Relaxed structures: I41/a ZrGeO4(112) on P63/mmc InSe(0001)

2 cells of ZrGeO4(112) on 6 of InSe(0001), with [1-10] along [1-100]; the film is strained by +1.3% and −4.2% in the plane and +1.6% along its normal. The learned potential PET-MAD placed the film on the substrate, for up to three pairs of terminations. DFT then relaxed up to 6 Å on each side of the interface, with the rest of the substrate held and the rest of the film rigid, and the same atoms of each slab alone.

The interface (28 Ge, 36 In, 112 O, 36 Se and 28 Zr atoms), relaxed in r2SCAN+rVV10:
240
Lattice="0 6.9726 0 -12.0769 0 0 0 0 57.6" pbc="T T F"
Se -12.07 2.33 6.544
Se -8.045 2.33 6.544
Se -4.019 2.33 6.544
Se -10.058 5.816 6.544
Se -6.032 5.816 6.544
Se -2.006 5.816 6.544
In -10.058 1.17 7.813
In -6.033 1.17 7.813
In -2.007 1.17 7.813
In -12.071 4.656 7.813
In -8.045 4.656 7.813
In -4.02 4.656 7.813
In -10.064 1.162 10.611
In -6.038 1.162 10.611
In -2.013 1.162 10.611
In -8.051 4.648 10.611
In -4.026 4.648 10.611
In 0 4.648 10.611
Se -8.051 2.324 11.879
Se -4.026 2.324 11.879
Se 0 2.324 11.879
Se -10.064 5.81 11.879
Se -6.038 5.81 11.879
Se -2.013 5.81 11.879
Se -10.064 1.162 15.008
Se -6.038 1.162 15.008
Se -2.013 1.162 15.008
Se -8.051 4.648 15.008
Se -4.026 4.648 15.008
Se 0 4.648 15.008
In -8.051 2.324 16.276
In -4.026 2.324 16.276
In 0 2.324 16.276
In -10.064 5.81 16.276
In -6.038 5.81 16.276
In -2.013 5.81 16.276
In -8.051 2.324 19.067
In -4.026 2.324 19.067
In 0 2.324 19.067
In -10.064 5.81 19.067
In -6.038 5.81 19.067
In -2.013 5.81 19.067
Se -10.064 1.162 20.334
Se -6.038 1.162 20.334
Se -2.013 1.162 20.334
Se -8.051 4.648 20.334
Se -4.026 4.648 20.334
Se 0 4.648 20.334
Se -8.051 2.324 23.463
Se -4.026 2.324 23.463
Se 0 2.324 23.463
Se -10.064 5.81 23.463
Se -6.038 5.81 23.463
Se -2.013 5.81 23.463
In -10.068 1.171 24.742
In -6.041 1.158 24.711
In -2.006 1.157 24.711
In -12.076 4.645 24.735
In -8.048 4.651 24.724
In -4.03 4.655 24.731
In -6.035 1.138 27.476
In -2.014 1.136 27.482
In -10.061 1.188 27.548
In -12.062 4.649 27.535
In -4.049 4.642 27.513
In -8.037 4.687 27.509
Se -4.016 2.298 28.696
Se -8.014 2.347 28.758
Se -0.043 2.318 28.812
Se -10.053 5.844 28.779
Se -6.036 5.828 28.809
Se -2.021 5.785 28.768
O -10.514 3.954 31.18
O -4.525 3.979 31.22
O -10.551 1.242 31.531
O -4.569 1.247 31.592
O -2.057 2.564 31.938
O -8.139 6.567 31.878
O -2.133 6.555 31.92
O -8.075 2.579 32.02
Zr -11.876 2.756 32.166
Ge -9.016 1.09 32.31
Ge -3 1.092 32.314
Zr -5.849 2.786 32.288
Zr -3.065 4.521 32.349
O -0.805 4.647 32.332
Zr -9.107 4.524 32.357
O -6.863 4.657 32.378
Ge -6.354 6.279 32.813
Ge -0.324 6.264 32.826
O -10.642 5.944 33.142
O -4.607 5.948 33.152
O -6.457 0.999 33.294
O -0.403 1.002 33.251
O -10.318 3.12 33.546
O -4.245 3.126 33.581
O -8.981 0.804 34.111
O -2.94 0.823 34.116
O -8.784 4.935 34.488
O -2.738 4.953 34.479
O -6.659 3.118 34.566
O -0.648 3.114 34.556
O -6.477 6.094 34.844
O -0.439 6.094 34.826
Zr -10.266 6.371 35.212
Zr -4.224 6.373 35.217
Zr -7.304 1.21 35.302
Zr -1.259 1.222 35.291
Ge -10.395 2.904 35.285
Ge -4.352 2.903 35.318
Ge -7.295 4.565 35.316
Ge -1.258 4.562 35.316
O -11.157 1.331 35.563
O -5.117 1.331 35.577
O -10.859 4.448 36.039
O -8.823 2.592 36.066
O -2.78 2.59 36.081
O -4.809 4.454 36.053
O -8.549 6.696 36.441
O -2.506 6.696 36.441
O -7.222 4.327 37.044
O -1.183 4.327 37.044
O -6.981 1.519 37.415
O -0.943 1.519 37.415
O -11.009 6.614 37.454
O -4.971 6.614 37.454
O -10.673 2.706 38.002
O -4.635 2.706 38.002
Ge -11.498 1.156 38.233
Ge -5.459 1.156 38.233
Zr -8.523 2.905 38.185
Zr -2.484 2.905 38.185
Zr -11.537 4.669 38.236
Zr -5.498 4.669 38.236
Ge -8.562 6.419 38.189
Ge -2.524 6.419 38.189
O -9.387 4.867 38.419
O -3.348 4.867 38.419
O -9.051 0.96 38.968
O -3.013 0.96 38.968
O -7.04 6.056 39.006
O -1.002 6.056 39.006
O -6.8 3.249 39.378
O -0.762 3.249 39.378
O -11.457 0.84 39.973
O -5.419 0.84 39.973
O -11.217 5.005 40.344
O -5.178 5.005 40.344
O -9.206 3.128 40.383
O -3.168 3.128 40.383
O -8.87 6.193 40.931
O -2.832 6.193 40.931
Ge -6.76 2.932 41.118
Ge -0.721 2.932 41.118
Zr -6.72 6.391 41.114
Zr -0.681 6.391 41.114
Zr -9.734 1.182 41.165
Zr -3.696 1.182 41.165
Ge -9.695 4.642 41.161
Ge -3.656 4.642 41.161
O -7.584 1.38 41.348
O -1.545 1.38 41.348
O -11.276 2.57 41.935
O -5.237 2.57 41.935
O -7.248 4.446 41.897
O -1.21 4.446 41.897
O -11.036 6.735 42.307
O -4.997 6.735 42.307
O -9.655 4.327 42.902
O -3.616 4.327 42.902
O -9.414 1.519 43.273
O -3.376 1.519 43.273
O -7.403 6.614 43.312
O -1.365 6.614 43.312
O -7.067 2.706 43.86
O -1.029 2.706 43.86
Zr -10.955 2.905 44.043
Zr -4.917 2.905 44.043
Ge -10.995 6.419 44.047
Ge -4.957 6.419 44.047
Ge -7.892 1.156 44.09
Ge -1.853 1.156 44.09
Zr -7.931 4.669 44.093
Zr -1.893 4.669 44.093
O -11.819 4.867 44.277
O -5.781 4.867 44.277
O -11.484 0.96 44.826
O -5.445 0.96 44.826
O -9.473 6.056 44.864
O -3.434 6.056 44.864
O -9.233 3.249 45.235
O -3.194 3.249 45.235
O -7.898 0.868 45.837
O -1.86 0.868 45.837
O -11.649 3.122 46.226
O -5.611 3.122 46.226
O -7.633 4.991 46.206
O -1.595 4.991 46.206
O -11.328 6.244 46.712
O -5.29 6.244 46.712
Ge -9.151 3.013 46.961
Ge -3.113 3.013 46.961
Ge -6.058 4.673 46.964
Ge -0.02 4.673 46.964
Zr -9.145 6.366 46.976
Zr -3.107 6.366 46.976
Zr -6.186 1.2 47.064
Zr -0.147 1.2 47.064
O -9.975 1.481 47.428
O -3.936 1.481 47.428
O -9.778 4.457 47.724
O -3.739 4.457 47.724
O -7.672 2.618 47.802
O -1.634 2.618 47.802
O -7.467 6.768 48.177
O -1.428 6.768 48.177
O -6.159 4.446 48.699
O -0.121 4.446 48.699
O -9.989 6.58 49.001
O -3.951 6.58 49.001
O -11.827 1.634 49.141
O -5.788 1.634 49.141
Ge -10.07 1.308 49.451
Ge -4.032 1.308 49.451
O -9.575 2.923 49.918
O -3.537 2.923 49.918
Zr -7.325 3.052 49.924
Zr -1.287 3.052 49.924
Zr -10.605 4.792 50.009
Zr -4.566 4.792 50.009
Ge -7.419 6.482 49.987
Ge -1.38 6.482 49.987
O -8.371 5.01 50.34
O -2.333 5.01 50.34
O -8.282 1.018 50.401
O -2.244 1.018 50.401
O -11.898 6.302 50.719
O -5.859 6.302 50.719
O -11.924 3.604 51.072
O -5.885 3.604 51.072

The strained slab of I41/a ZrGeO4(112) alone (28 Ge, 112 O and 28 Zr atoms), relaxed in r2SCAN+rVV10:
168
Lattice="0 6.9726 0 -12.0769 0 0 0 0 33.6" pbc="T T F"
O -10.542 3.969 6.865
O -4.503 3.969 6.865
O -10.578 1.266 7.224
O -4.54 1.266 7.224
O -8.154 6.559 7.537
O -2.116 6.56 7.537
O -8.065 2.568 7.604
O -2.026 2.568 7.605
Zr -11.866 2.782 7.918
Zr -5.827 2.782 7.918
Ge -9.018 1.095 7.953
Ge -2.979 1.095 7.953
Zr -9.104 4.525 8.006
Zr -3.066 4.525 8.006
O -6.852 4.656 8.027
O -0.813 4.656 8.027
Ge -6.354 6.272 8.486
Ge -0.315 6.272 8.486
O -10.637 5.949 8.807
O -4.599 5.95 8.807
O -6.446 0.998 8.938
O -0.408 0.998 8.938
O -10.279 3.13 9.235
O -4.241 3.13 9.234
O -8.967 0.819 9.763
O -2.928 0.819 9.763
O -8.767 4.954 10.143
O -2.728 4.954 10.143
O -6.661 3.119 10.217
O -0.623 3.119 10.217
O -6.463 6.096 10.502
O -0.425 6.096 10.502
Zr -10.25 6.377 10.872
Zr -4.212 6.377 10.872
Zr -7.291 1.215 10.956
Zr -1.252 1.215 10.956
Ge -10.376 2.907 10.971
Ge -4.337 2.907 10.971
Ge -7.285 4.565 10.976
Ge -1.247 4.565 10.976
O -11.143 1.336 11.23
O -5.105 1.336 11.23
O -8.803 2.595 11.735
O -2.765 2.595 11.735
O -10.837 4.455 11.71
O -4.798 4.455 11.71
O -8.535 6.703 12.101
O -2.496 6.703 12.101
O -7.206 4.33 12.704
O -1.168 4.33 12.704
O -6.966 1.522 13.076
O -0.927 1.522 13.076
O -10.993 6.618 13.115
O -4.955 6.618 13.115
O -10.657 2.71 13.663
O -4.619 2.71 13.663
Zr -8.507 2.908 13.846
Zr -2.468 2.908 13.846
Ge -8.547 6.422 13.85
Ge -2.508 6.422 13.85
Ge -11.482 1.159 13.893
Ge -5.443 1.159 13.893
Zr -11.521 4.672 13.896
Zr -5.482 4.672 13.896
O -9.371 4.87 14.079
O -3.332 4.87 14.079
O -9.035 0.963 14.629
O -2.997 0.963 14.629
O -7.024 6.059 14.666
O -0.986 6.059 14.666
O -6.785 3.252 15.038
O -0.746 3.252 15.038
O -11.442 0.844 15.633
O -5.403 0.844 15.633
O -9.19 3.131 16.043
O -3.152 3.131 16.043
O -11.201 5.009 16.004
O -5.162 5.009 16.004
O -8.854 6.196 16.591
O -2.816 6.196 16.591
Zr -9.718 1.186 16.825
Zr -3.68 1.186 16.825
Ge -6.744 2.936 16.779
Ge -0.705 2.936 16.779
Ge -9.679 4.646 16.822
Ge -3.64 4.646 16.822
Zr -6.704 6.395 16.774
Zr -0.665 6.395 16.774
O -7.568 1.384 17.008
O -1.529 1.384 17.008
O -11.26 2.573 17.595
O -5.221 2.573 17.595
O -7.232 4.449 17.558
O -1.194 4.449 17.558
O -11.02 6.738 17.967
O -4.981 6.738 17.967
O -9.639 4.33 18.562
O -3.6 4.33 18.562
O -9.398 1.522 18.933
O -3.36 1.522 18.933
O -7.387 6.618 18.972
O -1.349 6.618 18.972
O -7.051 2.71 19.52
O -1.013 2.71 19.52
Zr -10.939 2.908 19.703
Zr -4.901 2.908 19.703
Ge -10.979 6.422 19.707
Ge -4.941 6.422 19.707
Ge -7.876 1.159 19.751
Ge -1.837 1.159 19.751
Zr -7.915 4.672 19.754
Zr -1.877 4.672 19.754
O -11.803 4.87 19.937
O -5.765 4.87 19.937
O -11.468 0.963 20.486
O -5.429 0.963 20.486
O -9.457 6.059 20.524
O -3.419 6.059 20.524
O -9.217 3.252 20.896
O -3.179 3.252 20.896
O -7.882 0.872 21.498
O -1.844 0.872 21.498
O -11.634 3.125 21.886
O -5.595 3.125 21.886
O -7.617 4.994 21.866
O -1.579 4.994 21.866
O -11.312 6.248 22.372
O -5.274 6.248 22.372
Ge -9.135 3.016 22.621
Ge -3.097 3.016 22.621
Ge -6.043 4.676 22.625
Ge -0.004 4.676 22.625
Zr -9.129 6.37 22.637
Zr -3.091 6.37 22.637
Zr -6.17 1.204 22.724
Zr -0.131 1.204 22.724
O -9.959 1.485 23.089
O -3.92 1.485 23.089
O -9.762 4.461 23.384
O -3.723 4.461 23.384
O -7.657 2.622 23.462
O -1.618 2.622 23.462
O -7.451 6.772 23.838
O -1.412 6.772 23.838
O -6.143 4.45 24.359
O -0.105 4.45 24.359
O -9.973 6.583 24.662
O -3.935 6.583 24.662
O -11.811 1.637 24.801
O -5.772 1.637 24.801
Ge -10.054 1.312 25.111
Ge -4.016 1.312 25.111
O -9.559 2.927 25.578
O -3.521 2.927 25.578
Zr -7.309 3.056 25.584
Zr -1.271 3.056 25.584
Ge -7.403 6.486 25.648
Ge -1.364 6.486 25.648
Zr -10.589 4.795 25.67
Zr -4.55 4.795 25.67
O -8.355 5.013 26
O -2.317 5.013 26
O -8.266 1.022 26.062
O -2.228 1.022 26.062
O -11.882 6.305 26.379
O -5.843 6.305 26.379
O -11.908 3.608 26.732
O -5.869 3.608 26.732
